Relaxed crystal structures

LaB2C (R-3m), relaxed in PBEsol:
{"group": "R-3m", "cell": {"a": 6.663, "c": 11.778}, "sites": [["La", "3a", 0, 0, 0], ["La", "6c", 0, 0, 0.3102], ["B", "18g", 0.2762, 0, 0.5], ["C", "9d", 0.5, 0, 0.5]]}

AcB2C (R-3m), relaxed in r2SCAN:
{"group": "R-3m", "cell": {"a": 6.829, "c": 12.521}, "sites": [["Ac", "3a", 0, 0, 0], ["Ac", "6c", 0, 0, 0.3125], ["B", "18g", 0.2807, 0, 0.5], ["C", "9d", 0.5, 0, 0.5]]}

La2BC (C2/m), relaxed in r2SCAN:
{"group": "C2/m", "cell": {"a": 14.134, "b": 3.807, "c": 10.545, "beta": 136.96}, "sites": [["La", "4i", 0.6976, 0, 0.1489], ["La", "4i", 0.5873, 0, 0.3683], ["B", "4i", 0.0359, 0, 0.1055], ["C", "4i", 0.177, 0, 0.3052]]}

La2OsC (P4/mbm), relaxed in r2SCAN:
{"group": "P4/mbm", "cell": {"a": 7.405, "c": 3.867}, "sites": [["La", "4h", 0.2054, 0.7054, 0.5], ["Os", "2a", 0, 0, 0], ["C", "2b", 0, 0, 0.5]]}

La2ReC (P4/mbm), relaxed in r2SCAN:
{"group": "P4/mbm", "cell": {"a": 7.424, "c": 3.925}, "sites": [["La", "4h", 0.2034, 0.7034, 0.5], ["Re", "2a", 0, 0, 0], ["C", "2b", 0, 0, 0.5]]}

La2BC (P42/m), relaxed in r2SCAN:
{"group": "P4_2/m", "cell": {"a": 10.164, "c": 3.754}, "sites": [["La", "4j", 0.9435, 0.6946, 0], ["La", "4j", 0.7158, 0.4101, 0], ["B", "4j", 0.4946, 0.08, 0], ["C", "4j", 0.5791, 0.1997, 0]]}

YB2C (Pbam), relaxed in r2SCAN:
{"group": "Pbam", "cell": {"a": 6.84, "b": 6.728, "c": 3.74}, "sites": [["Y", "4g", 0.1931, 0.3123, 0], ["B", "4h", 0.4056, 0.0971, 0.5], ["B", "4h", 0.9672, 0.152, 0.5], ["C", "4h", 0.1773, 0.0418, 0.5]]}

La2PtC (Cmcm), relaxed in r2SCAN:
{"group": "Cmcm", "cell": {"a": 4.054, "b": 22.107, "c": 4.117}, "sites": [["La", "4c", 0, 0.0806, 0.25], ["La", "4c", 0, 0.3046, 0.25], ["Pt", "4c", 0, 0.456, 0.25], ["C", "4c", 0, 0.1896, 0.25]]}

La2BC (C2/m), relaxed in r2SCAN:
{"group": "C2/m", "cell": {"a": 12.805, "b": 3.77, "c": 10.272, "beta": 129.87}, "sites": [["La", "4i", 0.5787, 0, 0.8707], ["La", "4i", 0.7839, 0, 0.3323], ["B", "4i", 0.0812, 0, 0.0746], ["C", "4i", 0.2182, 0, 0.1206]]}

La2BC (P21/m), relaxed in r2SCAN:
{"group": "P2_1/m", "cell": {"a": 13.062, "b": 3.773, "c": 7.984, "beta": 102.33}, "sites": [["La", "2e", 0.8762, 0.25, 0.3128], ["La", "2e", 0.6103, 0.25, 0.9263], ["La", "2e", 0.8913, 0.25, 0.858], ["La", "2e", 0.6234, 0.25, 0.3867], ["B", "2e", 0.2025, 0.25, 0.9314], ["B", "2e", 0.296, 0.25, 0.8266], ["C", "2e", 0.0865, 0.25, 0.9102], ["C", "2e", 0.4126, 0.25, 0.8397]]}

La2BC (C2/m), relaxed in r2SCAN:
{"group": "C2/m", "cell": {"a": 15.744, "b": 3.805, "c": 13.113, "beta": 102.62}, "sites": [["La", "4i", 0.4065, 0, 0.8765], ["La", "4i", 0.2108, 0, 0.6091], ["La", "4i", 0.1756, 0, 0.8927], ["La", "4i", 0.4439, 0, 0.6242], ["B", "4i", 0.217, 0, 0.2027], ["B", "4i", 0.1642, 0, 0.2958], ["C", "4i", 0.2072, 0, 0.0878], ["C", "4i", 0.1704, 0, 0.4116]]}

La2BC (C2/m), relaxed in PBEsol:
{"group": "C2/m", "cell": {"a": 15.58, "b": 3.682, "c": 12.97, "beta": 103.88}, "sites": [["La", "4i", 0.4055, 0, 0.8782], ["La", "4i", 0.2128, 0, 0.6095], ["La", "4i", 0.1738, 0, 0.8898], ["La", "4i", 0.4474, 0, 0.6322], ["B", "4i", 0.2201, 0, 0.2037], ["B", "4i", 0.1603, 0, 0.2918], ["C", "4i", 0.2083, 0, 0.0862], ["C", "4i", 0.1683, 0, 0.4102]]}

BaIr2C (P4/mmm), relaxed in r2SCAN:
{"group": "P4/mmm", "cell": {"a": 3.987, "c": 5.244}, "sites": [["Ba", "1d", 0.5, 0.5, 0.5], ["Ir", "2f", 0, 0.5, 0], ["C", "1a", 0, 0, 0]]}

CaIr2C (P4/mmm), relaxed in r2SCAN:
{"group": "P4/mmm", "cell": {"a": 3.953, "c": 4.605}, "sites": [["Ca", "1d", 0.5, 0.5, 0.5], ["Ir", "2f", 0, 0.5, 0], ["C", "1a", 0, 0, 0]]}

La2BC (C2/m), relaxed in r2SCAN:
{"group": "C2/m", "cell": {"a": 14.415, "b": 3.808, "c": 7.972, "beta": 117.56}, "sites": [["La", "4i", 0.4995, 0, 0.2484], ["La", "4i", 0.2569, 0, 0.804], ["B", "4i", 0.9372, 0, 0.9671], ["C", "4i", 0.8609, 0, 0.046]]}

La2BC (Cmcm), relaxed in r2SCAN:
{"group": "Cmcm", "cell": {"a": 3.989, "b": 23.683, "c": 3.662}, "sites": [["La", "4c", 0, 0.0725, 0.25], ["La", "4c", 0, 0.3134, 0.25], ["B", "4c", 0, 0.4783, 0.25], ["C", "4c", 0, 0.4143, 0.25]]}

LaB2C (Pmma), relaxed in r2SCAN:
{"group": "Pmma", "cell": {"a": 6.287, "b": 3.947, "c": 4.183}, "sites": [["La", "2e", 0.25, 0, 0.7947], ["B", "4j", 0.0972, 0.5, 0.3227], ["C", "2b", 0, 0.5, 0]]}

LaB2C (Pbam), relaxed in r2SCAN:
{"group": "Pbam", "cell": {"a": 6.901, "b": 6.816, "c": 4.194}, "sites": [["La", "4g", 0.1979, 0.3227, 0], ["B", "4h", 0.4045, 0.0978, 0.5], ["B", "4h", 0.9707, 0.1497, 0.5], ["C", "4h", 0.1777, 0.045, 0.5]]}
